Relaxed structures from a DFT study of EtSH adsorbed on a free monolayer of WS2

They can include metastable forms and reference structures, such as a clean host or a free molecule. Learned potentials proposed many of the starting structures, and made any amorphous part.

A slab (C2H6S33W16), relaxed in r2SCAN+rVV10 with the first atom held:
57
Lattice="12.6823 0 0 -6.3411 10.9832 0 0 0 24" pbc="T T F"
S 1.585 0.915 5
S 4.755 0.915 5.001
S 7.923 0.915 4.998
S 11.096 0.914 5
S -0.001 3.66 5.001
S 3.169 3.661 5.002
S 6.338 3.66 5.002
S 9.509 3.661 5
S -1.588 6.405 5
S 1.584 6.406 5.002
S 4.753 6.406 5.003
S 7.923 6.406 5.001
S -3.173 9.152 5
S -0.003 9.153 5.001
S 3.168 9.152 5.002
S 6.338 9.152 5.001
W -0.001 1.83 6.563
W 3.169 1.83 6.563
W 6.341 1.83 6.565
W 9.51 1.83 6.56
W -1.587 4.575 6.562
W 1.583 4.576 6.564
W 4.754 4.575 6.565
W 7.924 4.575 6.564
W -3.173 7.32 6.562
W -0.003 7.32 6.561
W 3.168 7.322 6.565
W 6.339 7.322 6.564
W -4.759 10.068 6.562
W -1.589 10.069 6.564
W 1.583 10.07 6.563
W 4.754 10.068 6.564
S 1.584 0.915 8.126
S 4.755 0.917 8.128
S 7.927 0.917 8.125
S 11.094 0.916 8.125
S -0.003 3.66 8.125
S 3.168 3.66 8.127
S 6.34 3.66 8.128
S 9.51 3.659 8.125
S -1.588 6.405 8.125
S 1.581 6.407 8.127
S 4.753 6.406 8.127
S 7.925 6.406 8.126
S -3.176 9.15 8.123
S -0.002 9.151 8.12
S 3.167 9.153 8.127
S 6.339 9.153 8.126
H -1.729 10.142 10.402
H 0.958 10.056 10.709
H -0.578 7.977 10.974
C -1.321 9.961 11.399
H -2.222 8.016 11.616
S 0.265 10.843 11.551
C -1.233 8.475 11.692
H -1.976 10.466 12.11
H -0.838 8.293 12.691

A slab (C2H6S33W16), relaxed in r2SCAN+rVV10 with the first atom held:
57
Lattice="12.6823 0 0 -6.3411 10.9832 0 0 0 24" pbc="T T F"
S 1.585 0.915 5
S 4.754 0.915 5
S 7.924 0.915 4.999
S 11.096 0.914 4.998
S -0.001 3.661 4.998
S 3.171 3.66 4.999
S 6.34 3.661 5
S 9.509 3.661 4.998
S -1.588 6.406 4.995
S 1.586 6.406 4.996
S 4.756 6.406 4.999
S 7.924 6.406 4.999
S -3.172 9.153 4.999
S -0.002 9.154 4.998
S 3.17 9.153 4.999
S 6.34 9.152 5
W -0.001 1.829 6.56
W 3.169 1.83 6.563
W 6.34 1.83 6.562
W 9.51 1.83 6.56
W -1.588 4.577 6.56
W 1.585 4.577 6.559
W 4.755 4.576 6.562
W 7.925 4.577 6.562
W -3.172 7.322 6.56
W -0.002 7.321 6.556
W 3.17 7.322 6.56
W 6.341 7.322 6.562
W -4.757 10.068 6.562
W -1.587 10.067 6.562
W 1.584 10.067 6.561
W 4.755 10.068 6.562
S 1.584 0.915 8.125
S 4.755 0.914 8.125
S 7.926 0.915 8.124
S 11.095 0.916 8.124
S -0.002 3.661 8.118
S 3.169 3.662 8.125
S 6.34 3.661 8.125
S 9.51 3.66 8.123
S -1.588 6.408 8.12
S 1.584 6.408 8.12
S 4.754 6.407 8.124
S 7.926 6.407 8.125
S -0.001 9.149 8.123
S -3.172 9.151 8.124
S 3.169 9.152 8.123
S 6.34 9.152 8.125
H -1.275 4.058 10.582
H -0.133 6.524 10.561
H 1.269 4.436 10.799
C -0.125 5.94 11.484
S -1.632 4.919 11.551
C 1.161 5.147 11.621
H 2.024 5.817 11.596
H -0.243 6.643 12.31
H 1.18 4.586 12.555

A slab (C2H6S33W16), relaxed in r2SCAN+rVV10 with the first atom held:
57
Lattice="12.6823 0 0 -6.3411 10.9832 0 0 0 24" pbc="T T F"
S 1.585 0.915 5
S 4.757 0.916 5.002
S 7.927 0.916 5.003
S 11.097 0.916 5.003
S 0 3.661 5.001
S 3.171 3.663 5.001
S 6.339 3.663 5.002
S 9.511 3.663 5.001
S -1.585 6.41 5.001
S 1.586 6.41 5.003
S 4.755 6.409 5.004
S 7.925 6.41 5.002
S -3.171 9.154 5.002
S 0.001 9.154 5.003
S 3.171 9.155 5.005
S 6.34 9.155 5.003
W 0.001 1.83 6.565
W 3.17 1.831 6.562
W 6.341 1.832 6.565
W 9.513 1.832 6.564
W -1.587 4.579 6.562
W 1.586 4.579 6.562
W 4.755 4.578 6.565
W 7.924 4.579 6.563
W -3.171 7.324 6.564
W 0 7.324 6.565
W 3.17 7.324 6.567
W 6.341 7.324 6.566
W -4.756 10.069 6.564
W -1.585 10.069 6.565
W 1.586 10.07 6.567
W 4.756 10.07 6.567
S 1.587 0.915 8.126
S 4.755 0.917 8.126
S 7.927 0.918 8.128
S 11.099 0.917 8.13
S 0 3.663 8.121
S 3.169 3.661 8.126
S 6.341 3.663 8.127
S 9.509 3.665 8.123
S -1.586 6.408 8.127
S 1.584 6.407 8.128
S 4.756 6.408 8.128
S 7.926 6.409 8.127
S -3.171 9.154 8.127
S -0.001 9.154 8.128
S 3.171 9.155 8.129
S 6.342 9.155 8.129
H 10.964 2.829 10.434
H 0.982 2.73 10.711
H -0.37 4.905 10.938
C -1.276 3.003 11.417
S 0.239 2.006 11.566
H -2.011 5.024 11.578
C -1.064 4.484 11.668
H 10.727 2.57 12.154
H -0.655 4.659 12.663

A slab (C2H6S33W16), relaxed in r2SCAN+rVV10 with the first atom held:
57
Lattice="12.6823 0 0 -6.3411 10.9832 0 0 0 24" pbc="T T F"
S 1.585 0.915 5
S 4.755 0.915 4.995
S 7.928 0.915 4.998
S 11.097 0.916 5
S 0 3.662 4.999
S 3.17 3.663 4.997
S 6.341 3.664 4.995
S 9.512 3.662 4.998
S -1.584 6.407 4.998
S 1.585 6.409 5
S 4.755 6.41 4.998
S 7.925 6.408 4.996
S -3.171 9.154 4.996
S -0.001 9.154 5
S 3.17 9.154 5.001
S 6.341 9.155 5
W 0 1.832 6.562
W 3.172 1.832 6.559
W 6.341 1.832 6.555
W 9.512 1.832 6.561
W -1.585 4.577 6.561
W 1.585 4.578 6.561
W 4.757 4.578 6.559
W 7.926 4.577 6.559
W -3.171 7.323 6.557
W -0.001 7.324 6.562
W 3.17 7.324 6.562
W 6.341 7.323 6.561
W -4.754 10.067 6.562
W -1.587 10.069 6.562
W 1.584 10.069 6.563
W 4.756 10.069 6.563
S 1.587 0.916 8.125
S 4.758 0.917 8.117
S 7.924 0.918 8.123
S 11.097 0.917 8.125
S 0 3.663 8.124
S 3.172 3.664 8.12
S 6.341 3.661 8.121
S 9.511 3.663 8.123
S -1.587 6.409 8.123
S 1.584 6.409 8.124
S 4.756 6.407 8.123
S 7.928 6.408 8.122
S -3.17 9.149 8.122
S -0.003 9.155 8.127
S 3.17 9.154 8.125
S 6.342 9.153 8.125
H 3.34 1.964 10.481
H 5.817 1.694 10.798
H -3.944 10.603 11.136
C 3.746 1.585 11.421
S -2.629 10.744 11.377
C 5.18 2.045 11.612
H 5.224 3.135 11.627
H 3.113 1.933 12.238
H 5.592 1.673 12.551
